Relaxed structures: In0.125Ga0.875As/In0.125Al0.875As on In0.125Ga0.875As(001)

Each layer is strained to the substrate's lattice, and an alloy is one quasirandom cell.

A superlattice of the two layers (Al20As48Ga20In8), relaxed in r2SCAN:
96
Lattice="8.0681 0 0 0 8.0681 0 0 0 34.3004" pbc="T T T"
Ga 0.042 4.085 0.714
In 0.035 8.026 0.698
Ga 3.984 8.021 0.729
Ga 3.994 4.074 0.765
As 6.065 4.135 2.072
As 5.959 7.967 2.135
As 2.006 4.063 2.208
As 2.094 8.05 2.271
Ga 2.026 2.034 3.617
In 6.042 2.033 3.585
Ga 6.039 6.037 3.602
Ga 2.026 6.043 3.657
As 4.045 6.038 5.043
As 8.055 6.053 5.027
As 0.083 2.016 5.088
As 3.951 2.026 5.103
Ga 0.011 4.046 6.456
Ga 4.024 4.044 6.456
Ga 0.01 8.057 6.456
Ga 4.024 8.055 6.458
As 6.039 4.032 7.836
As 6.053 0.002 7.851
As 2.03 4.046 7.853
As 2.015 8.056 7.869
Ga 2.03 2.027 9.249
Ga 6.039 2.027 9.248
Ga 2.029 6.042 9.249
Ga 6.037 6.041 9.245
As 8.067 2.099 10.615
As 0.009 5.97 10.599
As 4.036 2.003 10.678
As 4.021 6.062 10.662
Ga 4.026 4.042 12.047
Ga 0.015 4.045 12.082
In 0.015 8.059 12.118
Ga 4.021 8.056 12.103
As 6.033 4.111 13.431
As 2.045 4.024 13.493
As 2.118 0.015 13.63
As 5.95 7.976 13.569
Ga 2.058 6.012 14.935
Ga 2.068 2.061 14.988
In 6.011 2.053 15.006
Ga 6.005 6 14.974
As 0.019 5.946 16.284
As 0.108 2.117 16.422
As 4.006 6.019 16.425
As 3.936 2.033 16.562
In 0.046 8.023 17.841
Al 0.046 4.075 17.852
Al 3.996 4.067 17.905
Al 3.989 8.024 17.862
As 6.068 4.142 19.205
As 2.007 4.061 19.348
As 5.959 7.963 19.275
As 2.111 8.049 19.418
In 6.044 2.035 20.731
Al 6.043 6.037 20.747
Al 2.028 2.033 20.756
Al 2.027 6.04 20.797
As 0.092 2.017 22.237
As 4.048 6.04 22.186
As 8.057 6.053 22.17
As 3.944 2.025 22.253
Al 0.011 4.048 23.601
Al 4.027 4.046 23.602
Al 0.01 8.056 23.601
Al 4.026 8.054 23.603
As 6.054 0.002 25
As 2.029 4.046 25
As 6.043 4.033 24.985
As 2.016 8.06 25.014
Al 2.031 2.027 26.399
Al 6.039 2.026 26.399
Al 2.03 6.044 26.398
Al 6.038 6.043 26.397
As 0.009 5.961 27.747
As 4.036 2.005 27.83
As 0 2.108 27.763
As 4.023 6.065 27.814
Al 0.016 4.044 29.244
Al 4.023 4.044 29.203
In 0.018 8.061 29.271
Al 4.02 8.06 29.254
As 6.032 4.128 30.583
As 2.044 4.024 30.653
As 5.946 7.977 30.726
As 2.125 0.017 30.796
Al 2.058 2.063 32.15
Al 2.05 6.012 32.097
Al 6.008 6.006 32.138
In 6.008 2.063 32.162
As 0.016 5.952 33.439
As 0.102 2.122 33.582
As 4.003 6.023 33.576
As 3.929 2.034 33.717
